Relaxed surfaces of Co2Ni6ZnBe3Si4 (F-43m)

Miller indices refer to the conventional cell with roughly a = 10.9 Å. A slab's termination, or an adsorbate's site, needn't be the most stable one. Unless it was free, the lattice is the bulk crystal's, which may come from another functional.

A (110) slab (18 Be, 12 Co, 36 Ni, 24 Si and 6 Zn atoms, net moment 0.1 μB), relaxed in r2SCAN with the first 32 atoms held:
96
Lattice="7.7104 0 0 0 10.8653 0 0 0 23.7324" pbc="T T F"
Zn 3.883 0 10.879
Ni 1.904 1.387 10.868
Ni 5.861 1.387 10.889
Si 0.027 2.716 10.879
Si 3.883 2.712 10.879
Ni 1.927 4.047 10.888
Ni 5.839 4.047 10.869
Be 0.027 5.439 10.879
Zn 3.883 5.433 10.879
Co 1.918 6.821 10.885
Co 5.847 6.821 10.872
Si 0.027 8.149 10.879
Si 3.883 8.153 10.879
Ni 1.894 9.474 10.865
Ni 5.872 9.474 10.892
Be 0.027 10.859 10.879
Ni 0.027 6.824 12.745
Si 1.972 0 12.803
Si 5.835 0 12.817
Ni 0.051 1.385 12.778
Be 1.977 2.716 12.815
Be 5.819 2.716 12.811
Ni 0.03 4.046 12.755
Co 3.891 4.044 12.843
Si 1.966 5.433 12.809
Si 5.813 5.433 12.795
Ni 3.887 6.818 12.835
Be 1.96 8.149 12.798
Be 5.829 8.149 12.801
Co 0.047 9.477 12.769
Ni 3.91 1.392 12.867
Ni 3.907 9.479 12.857
Zn 0.015 5.432 6.63
Zn 0.015 10.862 6.672
Si 3.87 8.153 6.901
Si 0.014 2.717 6.983
Si 3.872 2.722 6.978
Si 0.016 8.154 7.033
Be 3.87 0.01 7.133
Co 1.962 1.442 7.141
Co 5.776 1.429 7.146
Be 3.872 5.42 7.137
Ni 1.969 4.031 7.158
Ni 5.776 4.023 7.157
Ni 1.971 6.857 7.164
Ni 5.774 6.864 7.162
Ni 1.966 9.406 7.157
Ni 5.772 9.408 7.161
Ni 3.868 1.421 8.949
Si 1.964 5.426 8.94
Si 5.788 5.427 8.931
Ni 3.876 6.852 8.935
Ni 3.867 9.431 8.939
Si 1.935 10.862 8.904
Si 5.806 10.861 8.914
Ni 0.015 1.36 9
Be 1.938 2.716 8.973
Be 5.806 2.708 8.972
Co 3.875 4.03 8.95
Ni 0.019 4.076 9.016
Ni 0.022 6.786 9
Be 1.908 8.147 9.005
Be 5.838 8.155 9.007
Co 0.015 9.503 8.996
Zn 0.05 -0.001 14.74
Be 3.908 0.015 14.695
Co 2.018 1.379 14.687
Co 5.798 1.385 14.699
Ni 2.027 4.046 14.704
Ni 5.774 4.049 14.695
Zn 0.046 5.432 14.716
Be 3.9 5.418 14.727
Ni 2.025 6.812 14.701
Ni 5.776 6.805 14.691
Ni 2.015 9.497 14.701
Ni 5.796 9.492 14.711
Si 0.05 2.706 14.784
Si 3.904 2.705 14.795
Si 0.049 8.15 14.779
Si 3.903 8.152 14.791
Ni 3.905 1.274 16.545
Ni 3.906 9.587 16.541
Ni 0.047 1.387 16.641
Be 1.994 2.704 16.583
Be 5.814 2.713 16.586
Ni 0.051 4.081 16.643
Co 3.902 4.132 16.566
Ni 3.906 6.747 16.558
Be 5.826 8.143 16.597
Be 1.983 8.153 16.594
Si 1.967 0.018 16.72
Si 5.841 0.019 16.725
Si 1.99 5.426 16.732
Si 5.82 5.424 16.733
Ni 0.052 6.79 16.65
Co 0.046 9.472 16.656

A (331) slab (30 Be, 20 Co, 60 Ni, 40 Si and 10 Zn atoms), relaxed in r2SCAN with the first 56 atoms held:
160
Lattice="7.7104 0 0 -3.8278 16.7477 0 0 0 26.2551" pbc="T T F"
Si 1.985 2.216 11.097
Si 5.849 2.219 11.111
Si 0.082 10.592 11.108
Si 3.938 10.596 11.107
Ni 3.913 0.857 11.378
Co -1.809 9.299 11.408
Co 1.973 9.301 11.42
Co 0.063 0.876 11.464
Zn 3.938 7.949 11.734
Be 0.082 7.955 11.732
Be -1.836 16.324 11.738
Be 2.032 16.325 11.742
Ni 5.894 6.599 12.043
Ni 0.106 15.021 12.012
Ni 1.981 6.603 12.062
Ni 3.965 15.048 12.098
Si 0.082 5.306 12.359
Si 3.938 5.302 12.36
Si -1.82 13.682 12.37
Si 2.027 13.679 12.356
Co 0.102 12.32 12.643
Ni 1.959 4.009 12.654
Ni 5.916 4.014 12.675
Ni 3.962 12.342 12.728
Be 0.082 2.656 12.986
Zn 3.938 2.662 12.984
Be -1.827 11.035 12.98
Be 2.015 11.034 12.976
Ni 0.082 9.733 13.229
Ni 1.949 1.305 13.291
Ni 5.926 1.311 13.318
Ni 3.942 9.747 13.318
Si 0.082 0.019 13.609
Si 3.938 0.023 13.608
Si -1.843 8.39 13.598
Si 2.021 8.393 13.612
Ni 0.085 7.032 13.879
Co -1.854 15.476 13.921
Co 2.074 15.473 13.909
Co 3.945 7.05 13.965
Be 2.032 5.751 14.243
Be 5.874 5.75 14.239
Zn 0.11 14.123 14.235
Be 3.965 14.129 14.233
Ni 0.106 4.447 14.513
Ni 2.066 12.773 14.544
Ni 3.965 4.474 14.599
Ni -1.846 12.777 14.563
Si 2.027 3.105 14.857
Si 5.89 3.108 14.871
Si 0.11 11.476 14.861
Si 3.965 11.48 14.86
Co 0.102 1.746 15.144
Ni 3.962 1.768 15.229
Ni -1.869 10.183 15.155
Ni 2.089 10.188 15.176
Ni 0.055 2.507 7.144
Ni 3.919 2.447 7.334
Si 3.928 9.566 7.293
Ni -1.878 10.838 7.346
Ni 2.026 10.835 7.342
Si 5.849 1.24 7.361
Si 1.98 1.253 7.364
Si 0.074 9.678 7.425
Zn 0.07 6.955 7.541
Co -3.767 16.674 7.734
Ni 3.911 0.002 7.811
Ni -1.871 8.395 7.813
Ni 2.017 8.393 7.816
Be -1.838 15.438 8.02
Be 2.004 15.451 8.012
Be 3.925 7.09 8.058
Ni 3.935 14.15 8.312
Ni 2.023 5.76 8.42
Ni 5.824 5.754 8.415
Ni 0.082 14.154 8.406
Si 0.066 4.43 8.475
Si 3.917 4.439 8.499
Si -1.811 12.836 8.481
Si 1.971 12.833 8.471
Ni 3.931 11.473 8.843
Co 2.011 3.175 8.884
Co 5.819 3.172 8.895
Co 0.077 11.526 8.895
Zn 0.059 1.767 9.283
Be 3.912 1.758 9.322
Be -1.8 10.118 9.329
Be 1.961 10.111 9.328
Ni 3.934 8.895 9.539
Ni 2.013 0.423 9.605
Ni 5.812 0.423 9.615
Ni 0.078 8.807 9.624
Si 2.017 7.494 9.878
Si 5.845 7.491 9.87
Si 0.084 15.867 9.858
Si 3.943 15.862 9.861
Co 3.928 6.123 10.162
Ni 0.073 6.175 10.215
Ni -1.792 14.564 10.208
Ni 1.966 14.563 10.193
Be 5.838 4.846 10.49
Be 2.006 4.852 10.486
Be 0.084 13.224 10.488
Zn 3.943 13.219 10.491
Ni 3.912 3.569 10.702
Ni 1.95 11.892 10.744
Ni 0.064 3.607 10.78
Ni -1.781 11.891 10.761
Be 2.009 0.461 15.439
Be 5.897 0.453 15.444
Zn 0.105 8.83 15.47
Be 3.962 8.811 15.472
Ni 2.083 7.504 15.802
Ni 5.84 7.495 15.791
Ni 3.974 15.904 15.8
Ni 0.118 15.984 15.813
Si 0.11 6.165 16.1
Si 3.958 6.188 16.134
Si -1.794 14.563 16.104
Si 2.027 14.558 16.096
Co 2.068 4.891 16.394
Co 5.855 4.899 16.403
Ni 3.973 13.243 16.366
Co 0.113 13.202 16.454
Zn 0.105 3.534 16.708
Be 3.96 3.589 16.653
Be -1.827 11.925 16.665
Be 2.059 11.936 16.663
Ni 2.101 2.16 16.95
Ni 5.821 2.159 16.96
Ni 0.123 10.647 16.978
Ni 3.975 10.558 16.952
Si 0.1 0.86 17.648
Ni 0.112 7.882 17.642
Co 3.97 7.932 17.554
Ni -1.793 16.345 17.554
Ni 2.04 16.342 17.554
Si -1.811 9.121 17.712
Si 2.041 9.126 17.701
Si 3.954 0.76 17.779
Be 0.122 15.006 17.909
Be 2.08 6.645 17.983
Be 5.851 6.648 17.989
Ni 3.96 5.275 18.199
Ni 0.105 5.36 18.245
Ni -1.78 13.628 18.168
Ni 2.016 13.634 18.165
Zn 3.976 15.082 18.424
Si 3.973 12.396 18.637
Ni 3.962 2.809 18.674
Si 2.031 4.049 18.663
Si 5.89 4.053 18.669
Co -1.796 11.158 18.672
Co 2.035 11.161 18.676
Si 0.119 12.371 18.669
Co 0.107 2.761 18.869
Be 1.997 1.522 18.983
Be 5.915 1.519 18.987
Be 0.115 9.869 18.956
Zn 3.972 9.748 19.314

A (331) slab (30 Be, 20 Co, 60 Ni, 40 Si and 10 Zn atoms, net moment 0.3 μB), relaxed in r2SCAN with the first 64 atoms held:
160
Lattice="7.7104 0 0 -3.8278 16.7477 0 0 0 27.5044" pbc="T T F"
Si 2.007 7.508 11.396
Si 5.854 7.505 11.383
Si 0.082 15.879 11.385
Si 3.938 15.875 11.386
Co 3.93 6.146 11.669
Ni -1.794 14.588 11.702
Ni 1.959 14.583 11.681
Ni 0.08 6.168 11.754
Be 2.001 4.861 12.006
Be 5.843 4.86 12.002
Be 0.082 13.229 12.012
Zn 3.938 13.236 12.011
Ni 0.059 3.573 12.345
Ni 3.91 3.559 12.256
Ni -1.784 11.884 12.344
Ni 1.949 11.878 12.318
Si 1.985 2.216 12.625
Si 5.849 2.219 12.639
Si 0.082 10.592 12.636
Si 3.938 10.596 12.635
Ni 3.913 0.857 12.905
Co -1.809 9.299 12.936
Co 1.973 9.301 12.948
Co 0.063 0.876 12.991
Zn 3.938 7.949 13.261
Be 0.082 7.955 13.26
Be -1.836 16.324 13.266
Be 2.032 16.325 13.27
Ni 0.106 15.021 13.54
Ni 1.981 6.603 13.59
Ni 5.894 6.599 13.57
Ni 3.965 15.048 13.626
Si 0.082 5.306 13.886
Si 3.938 5.302 13.887
Si -1.82 13.682 13.897
Si 2.027 13.679 13.884
Ni 1.959 4.009 14.182
Ni 5.916 4.014 14.203
Co 0.102 12.32 14.17
Ni 3.962 12.342 14.255
Be 0.082 2.656 14.513
Zn 3.938 2.662 14.512
Be -1.827 11.035 14.507
Be 2.015 11.034 14.503
Ni 1.949 1.305 14.819
Ni 5.926 1.311 14.845
Ni 0.082 9.733 14.757
Ni 3.942 9.747 14.846
Si 0.082 0.019 15.137
Si 3.938 0.023 15.136
Si -1.843 8.39 15.126
Si 2.021 8.393 15.14
Ni 0.085 7.032 15.406
Co -1.854 15.476 15.449
Co 2.074 15.473 15.437
Co 3.945 7.05 15.492
Be 2.032 5.751 15.771
Be 5.874 5.75 15.767
Zn 0.11 14.123 15.762
Be 3.965 14.129 15.761
Ni 0.106 4.447 16.041
Ni 3.965 4.474 16.127
Ni -1.846 12.777 16.091
Ni 2.066 12.773 16.072
Be 0.045 0.785 7.354
Si 3.928 14.929 7.584
Ni -1.856 16.167 7.591
Ni 2.007 16.177 7.58
Si 0.073 14.87 7.665
Zn 0.074 12.207 7.888
Co -1.888 13.665 8.065
Co 2.028 13.682 8.056
Be 3.923 12.327 8.342
Be 1.951 3.893 8.517
Be 5.88 3.888 8.522
Ni 0.061 2.645 8.628
Si 1.962 1.409 8.699
Si 5.859 1.409 8.696
Ni -1.886 10.959 8.731
Ni 2.024 10.952 8.726
Ni 3.914 2.577 8.8
Si 3.926 9.682 8.763
Si 0.071 9.707 8.896
Zn 0.07 6.994 9.039
Ni 3.905 0.04 9.183
Co -3.78 16.667 9.249
Ni -1.883 8.482 9.311
Ni 2.027 8.472 9.316
Be 3.925 7.075 9.572
Be -1.848 15.366 9.582
Be 1.991 15.372 9.573
Ni 3.923 14.14 9.808
Si 0.065 4.508 9.927
Si 3.919 4.534 9.902
Ni 2.01 5.763 9.919
Ni 5.836 5.758 9.911
Ni 0.07 14.112 9.894
Si -1.847 12.761 10.128
Si 1.988 12.76 10.112
Co 2.038 3.161 10.503
Co 5.788 3.152 10.512
Ni 3.921 11.389 10.465
Co 0.071 11.47 10.497
Zn 0.058 1.779 10.773
Be 3.912 1.782 10.837
Be -1.816 10.16 10.815
Be 1.962 10.152 10.814
Ni 2.043 0.446 11.001
Ni 5.78 0.447 11.008
Ni 3.93 8.876 11.03
Ni 0.076 8.826 11.118
Si 2.025 3.091 16.399
Si 5.889 3.093 16.411
Si 0.108 11.461 16.402
Si 3.962 11.467 16.412
Co 0.1 1.724 16.717
Ni -1.875 10.166 16.665
Ni 2.087 10.169 16.676
Ni 3.963 1.748 16.807
Be 2.032 0.501 16.927
Be 5.877 0.495 16.937
Zn 0.104 8.84 16.986
Be 3.96 8.828 17.001
Ni 2.084 7.496 17.294
Ni 5.833 7.497 17.283
Ni 3.97 15.872 17.271
Ni 0.12 15.883 17.429
Si 0.107 6.214 17.639
Si 3.96 6.217 17.658
Si -1.784 14.475 17.755
Si 2.013 14.464 17.751
Co 2.07 4.901 17.875
Co 5.856 4.912 17.88
Co 0.107 13.122 17.937
Ni 3.969 13.202 17.864
Zn 0.103 3.575 18.226
Be 3.964 3.619 18.179
Be -1.829 11.889 18.264
Be 2.05 11.899 18.255
Ni 3.966 10.545 18.489
Ni 2.068 2.225 18.642
Ni 0.112 10.597 18.57
Ni 5.851 2.22 18.656
Ni -1.827 16.447 18.935
Ni 2.075 16.435 18.939
Si 0.099 0.947 18.99
Si 3.956 0.918 19.004
Si -1.832 9.295 18.963
Si 2.05 9.295 18.963
Co 3.962 8.004 19.082
Ni 0.109 7.976 19.166
Be 2.052 6.653 19.46
Be 5.874 6.659 19.454
Zn 3.981 14.967 19.529
Ni 0.105 5.43 19.734
Ni 3.964 5.359 19.699
Si 5.887 4.177 20.142
Ni 3.956 2.921 20.176
Si 2.038 4.191 20.151
Co 0.126 2.92 20.433

A (210) slab (30 Be, 20 Co, 60 Ni, 40 Si and 10 Zn atoms, net moment 1.2 μB), relaxed in r2SCAN with the first 56 atoms held:
160
Lattice="10.8653 0 0 -5.4327 12.2173 0 0 0 26.192" pbc="T T F"
Ni 4.041 1.831 11.221
Ni 6.819 1.837 11.23
Co 1.388 1.858 11.238
Ni 9.48 1.864 11.245
Co -1.388 7.94 11.292
Ni 1.385 7.948 11.293
Ni 4.046 7.92 11.281
Ni 6.824 7.91 11.281
Si 0 0.049 11.89
Be 2.716 0.038 11.877
Si 5.433 0.02 11.876
Be 8.149 0.032 11.889
Si -2.716 6.143 11.883
Be -0.007 6.143 11.883
Si 2.716 6.143 11.883
Be 5.439 6.143 11.883
Co -1.388 4.347 12.474
Ni 1.385 4.338 12.473
Ni 4.046 4.366 12.485
Ni 6.824 4.376 12.485
Ni -4.046 10.449 12.536
Ni -1.385 10.423 12.521
Co 1.388 10.429 12.528
Ni 4.041 10.455 12.545
Zn 0 2.485 13.1
Si 2.72 2.485 13.1
Zn 5.433 2.485 13.1
Si 8.145 2.485 13.1
Be -2.716 8.583 13.094
Si 0 8.592 13.103
Be 2.716 8.605 13.105
Si 5.433 8.595 13.096
Ni 1.385 0.632 13.726
Ni 4.046 0.604 13.714
Ni 6.824 0.594 13.714
Co 9.477 0.623 13.725
Ni -1.392 6.732 13.654
Ni 1.387 6.738 13.663
Ni 4.047 6.765 13.678
Co 6.821 6.759 13.671
Si 0 4.921 14.309
Be 2.716 4.932 14.322
Si 5.433 4.95 14.323
Be 8.149 4.938 14.31
Si -2.716 11.044 14.316
Be 0.007 11.044 14.316
Si 2.716 11.044 14.316
Be 5.426 11.044 14.316
Ni -4.047 9.239 14.906
Co 4.044 9.248 14.907
Ni -1.387 9.267 14.918
Ni 1.392 9.277 14.918
Co 1.388 3.112 14.961
Ni 4.041 3.139 14.978
Ni 6.819 3.133 14.969
Ni 9.48 3.106 14.954
Si -0.016 2.349 7.092
Si 5.452 2.354 7.135
Be 2.689 2.293 7.295
Be 8.154 2.264 7.283
Zn -0.016 4.852 7.582
Zn 5.423 4.953 7.739
Co 1.312 0.648 7.762
Ni 4.113 0.65 7.753
Ni 6.756 0.61 7.765
Ni 9.533 0.622 7.764
Ni -1.397 6.837 7.81
Ni 1.383 6.8 7.825
Co 3.929 6.906 7.782
Ni 6.907 6.882 7.815
Si 2.713 4.992 8.207
Si 8.157 5.036 8.218
Si -0.036 10.998 8.205
Si 5.453 11.01 8.181
Be -2.72 11.064 8.274
Be 2.737 11.059 8.301
Co 1.432 9.197 8.747
Ni -1.416 3.183 8.843
Co 4.049 3.156 8.819
Ni 6.83 3.184 8.827
Ni -4.035 9.225 8.786
Ni -1.425 9.215 8.781
Ni 4.046 9.238 8.772
Ni 1.388 3.146 8.871
Si 2.716 1.275 9.44
Si 8.15 1.276 9.439
Si 5.426 7.373 9.431
Be 0.006 1.326 9.457
Be 5.427 1.315 9.469
Be -2.689 7.411 9.51
Si -0.008 7.398 9.461
Be 2.699 7.4 9.51
Ni -1.346 5.526 10.12
Ni 1.347 5.505 10.121
Ni 4.074 5.518 10.111
Co 6.785 5.537 10.088
Ni -4.049 11.687 10.089
Co -1.392 11.675 10.074
Ni 1.382 11.674 10.081
Ni 4.057 11.682 10.097
Si 5.437 3.706 10.647
Si -2.706 9.79 10.63
Zn 0.004 9.793 10.622
Si 2.711 9.794 10.627
Si -0.01 3.692 10.666
Be 2.733 3.698 10.661
Be 8.135 3.727 10.675
Zn 5.437 9.791 10.656
Be 8.14 1.241 15.538
Si -0.004 1.275 15.543
Be 2.731 1.27 15.544
Si 5.432 1.265 15.577
Si -2.722 7.388 15.554
Zn 0.011 7.399 15.57
Si 2.715 7.386 15.558
Zn 5.431 7.388 15.571
Ni -1.394 5.51 16.09
Ni 1.388 5.492 16.099
Co 4.047 5.511 16.131
Ni 6.826 5.516 16.108
Ni -4.08 11.642 16.086
Ni -1.369 11.643 16.098
Co 1.354 11.644 16.102
Ni 4.085 11.637 16.093
Be 5.432 3.631 16.717
Be -0.001 3.657 16.724
Be -2.717 9.733 16.741
Be 2.703 9.734 16.729
Si 5.427 9.768 16.736
Si 2.713 3.674 16.772
Si 8.156 3.675 16.782
Si 0.008 9.809 16.756
Ni 1.372 1.84 17.292
Ni 9.484 1.841 17.298
Co 4.033 1.851 17.302
Ni 6.837 1.854 17.313
Ni 1.398 7.794 17.545
Ni -1.405 7.852 17.481
Ni 4.039 7.865 17.493
Co 6.81 7.852 17.503
Si 8.145 0.048 17.939
Si 2.725 0.062 17.984
Be 2.714 5.971 17.968
Be 8.145 6.005 17.992
Si -0.027 6.031 18.054
Si 5.456 6.071 18.064
Zn 5.428 0.196 18.424
Ni -1.329 4.24 18.416
Ni 6.73 4.242 18.389
Ni 4.151 4.261 18.393
Ni -4.059 10.417 18.422
Co -1.416 10.409 18.434
Ni 4.035 10.401 18.436
Zn -0.003 0.194 18.45
Co 1.297 4.189 18.461
Ni 1.418 10.419 18.45
Be -0.001 8.771 18.929
Be 5.443 8.77 18.937
Si -2.732 8.728 19.11
Si 2.703 8.722 19.167

A (210) slab (30 Be, 20 Co, 60 Ni, 40 Si and 10 Zn atoms, net moment 0.9 μB), relaxed in r2SCAN with the first 64 atoms held:
160
Lattice="10.8653 0 0 -5.4327 12.2173 0 0 0 25.6021" pbc="T T F"
Si 0 3.695 10.663
Be 2.716 3.682 10.661
Si 5.433 3.691 10.67
Be 8.149 3.704 10.672
Si -2.72 9.802 10.667
Zn 0 9.802 10.667
Si 2.72 9.802 10.667
Zn 5.433 9.802 10.667
Ni 4.041 1.831 11.221
Ni 6.819 1.837 11.23
Co 1.388 1.858 11.238
Ni 9.48 1.864 11.245
Co -1.388 7.94 11.292
Ni 1.385 7.948 11.293
Ni 4.046 7.92 11.281
Ni 6.824 7.91 11.281
Si 0 0.049 11.89
Be 2.716 0.038 11.877
Si 5.433 0.02 11.876
Be 8.149 0.032 11.889
Si -2.716 6.143 11.883
Be -0.007 6.143 11.883
Si 2.716 6.143 11.883
Be 5.439 6.143 11.883
Co -1.388 4.347 12.474
Ni 1.385 4.338 12.473
Ni 4.046 4.366 12.485
Ni 6.824 4.376 12.485
Ni -4.046 10.449 12.536
Ni -1.385 10.423 12.521
Co 1.388 10.429 12.528
Ni 4.041 10.455 12.545
Zn 0 2.485 13.1
Si 2.72 2.485 13.1
Zn 5.433 2.485 13.1
Si 8.145 2.485 13.1
Be -2.716 8.583 13.094
Si 0 8.592 13.103
Be 2.716 8.605 13.105
Si 5.433 8.595 13.096
Ni 1.385 0.632 13.726
Ni 4.046 0.604 13.714
Ni 6.824 0.594 13.714
Co 9.477 0.623 13.725
Ni -1.392 6.732 13.654
Ni 1.387 6.738 13.663
Ni 4.047 6.765 13.678
Co 6.821 6.759 13.671
Si 0 4.921 14.309
Be 2.716 4.932 14.322
Si 5.433 4.95 14.323
Be 8.149 4.938 14.31
Si -2.716 11.044 14.316
Be 0.007 11.044 14.316
Si 2.716 11.044 14.316
Be 5.426 11.044 14.316
Ni -4.047 9.239 14.906
Co 4.044 9.248 14.907
Ni -1.387 9.267 14.918
Ni 1.392 9.277 14.918
Co 1.388 3.112 14.961
Ni 4.041 3.139 14.978
Ni 6.819 3.133 14.969
Ni 9.48 3.106 14.954
Si -0.007 2.364 7.049
Si -2.7 8.494 7.034
Si 5.428 2.379 7.092
Si 2.693 8.475 7.09
Be 2.7 2.306 7.294
Be 8.171 2.307 7.286
Be 0.004 8.432 7.27
Be 5.418 8.442 7.294
Zn -0.006 4.817 7.457
Zn 5.433 4.853 7.6
Co 1.315 0.676 7.747
Ni 4.116 0.67 7.745
Ni 6.849 6.814 7.742
Ni 6.762 0.689 7.765
Ni 9.533 0.662 7.755
Ni -1.375 6.8 7.754
Ni 1.363 6.779 7.768
Co 4.013 6.809 7.773
Si 2.725 4.962 8.233
Be -2.715 11.111 8.205
Si -0.001 11.075 8.187
Be 2.704 11.097 8.213
Si 5.447 11.06 8.167
Si 8.146 4.991 8.261
Ni -4.012 9.293 8.736
Co 1.367 9.303 8.726
Ni 4.012 9.305 8.747
Co 4.047 3.144 8.842
Ni -1.383 3.18 8.836
Ni 6.815 3.156 8.847
Ni -1.384 9.273 8.759
Ni 1.386 3.147 8.857
Si 2.712 1.273 9.437
Si 8.16 1.285 9.445
Be 0.013 1.328 9.455
Be 5.42 1.321 9.473
Be -2.715 7.399 9.486
Si 0 7.391 9.481
Be 2.706 7.433 9.475
Si 5.435 7.364 9.456
Ni -1.346 5.531 10.109
Ni 1.356 5.523 10.108
Ni 4.072 5.519 10.093
Co 6.774 5.517 10.092
Ni -4.049 11.69 10.075
Co -1.39 11.667 10.064
Ni 1.388 11.67 10.072
Ni 4.047 11.678 10.074
Be 8.137 1.245 15.546
Si -0.004 1.283 15.55
Be 2.737 1.272 15.555
Si 5.436 1.268 15.582
Si -2.717 7.391 15.575
Zn 0.005 7.391 15.553
Si 2.722 7.396 15.583
Zn 5.437 7.391 15.588
Ni -1.385 5.493 16.085
Ni 1.386 5.493 16.084
Co 4.039 5.513 16.12
Ni 6.83 5.51 16.099
Co 1.36 11.643 16.107
Ni -4.086 11.657 16.074
Ni -1.361 11.652 16.076
Ni 4.086 11.651 16.08
Be 0.007 3.643 16.735
Be 5.423 3.637 16.732
Be 2.733 9.743 16.691
Be -2.722 9.775 16.69
Si 2.716 3.667 16.783
Si 8.152 3.663 16.804
Si -0.001 9.8 16.776
Si 5.416 9.759 16.756
Ni 1.379 1.833 17.299
Co 4.044 1.836 17.327
Ni 6.833 1.842 17.328
Ni 9.473 1.835 17.307
Ni -1.39 7.928 17.43
Ni 1.385 7.933 17.439
Ni 4.007 7.944 17.443
Co 6.876 7.97 17.46
Be -2.689 6.066 17.912
Be 2.674 6.067 17.906
Si 2.731 0.024 17.998
Si 8.142 0.017 17.973
Si 0 6.124 18.031
Si 5.431 6.171 18.006
Zn 5.42 0.067 18.343
Zn -0.008 0.135 18.374
Ni -1.308 4.311 18.393
Co 1.302 4.274 18.437
Ni 4.134 4.346 18.388
Ni 6.718 4.347 18.372
Co -1.5 10.308 18.409
Ni 1.485 10.34 18.372
Ni -4.028 10.388 18.358
Ni 4.002 10.38 18.372

A (111) slab (12 Be, 8 Co, 24 Ni, 16 Si and 4 Zn atoms, net moment 1.4 μB), relaxed in r2SCAN with the first 20 atoms held:
64
Lattice="7.6829 0 0 -3.8415 6.6853 0 0 0 26.5189" pbc="T T F"
Co 0 2.265 11.696
Co -1.878 5.548 11.706
Co 1.878 5.548 11.706
Ni 3.841 2.236 11.776
Zn 0 0 12.504
Be -1.916 3.345 12.5
Be 1.916 3.345 12.5
Be 0 6.675 12.497
Ni 0 4.446 13.221
Ni 1.959 1.13 13.298
Ni 5.724 1.13 13.298
Ni 3.841 4.429 13.314
Si 0 2.226 14.067
Si 3.841 2.239 14.076
Si -1.918 5.58 14.079
Si 1.918 5.58 14.079
Ni 1.961 3.323 14.837
Ni 5.722 3.323 14.837
Co 0 0.009 14.91
Ni 3.841 0.075 14.855
Ni 0 2.222 7.304
Ni -1.917 5.551 7.297
Ni 1.917 5.551 7.297
Si 3.841 6.673 7.695
Si -1.868 3.361 7.824
Si 1.868 3.361 7.824
Si 0 6.609 7.814
Ni 1.87 1.068 8.534
Ni 5.813 1.068 8.534
Ni 3.841 4.507 8.538
Co 0 4.447 8.605
Zn 3.841 2.22 9.127
Be 0 2.241 9.453
Be -1.91 5.553 9.452
Be 1.91 5.553 9.452
Ni 3.841 6.683 10.073
Ni -1.917 3.343 10.173
Ni 1.917 3.343 10.173
Ni 0 6.667 10.161
Si 1.918 1.106 10.926
Si 5.765 1.106 10.926
Si 0 4.449 10.901
Si 3.841 4.466 10.93
Be 1.912 1.132 15.642
Be 5.771 1.132 15.642
Zn 0 4.474 15.585
Be 3.841 4.485 15.648
Ni 0 2.224 16.374
Ni 3.841 2.262 16.387
Ni -1.936 5.618 16.384
Ni 1.936 5.618 16.384
Si 0 0.03 17.149
Si 3.841 0.047 17.601
Si -1.931 3.367 17.612
Si 1.931 3.367 17.612
Co 1.898 1.136 17.848
Co 5.785 1.136 17.848
Co 3.841 4.517 17.847
Ni 0 4.493 17.879
Be 0 2.206 18.611
Be -1.974 5.637 18.615
Be 1.974 5.637 18.615
Zn 3.841 2.26 18.943
Ni 0 0.038 19.253
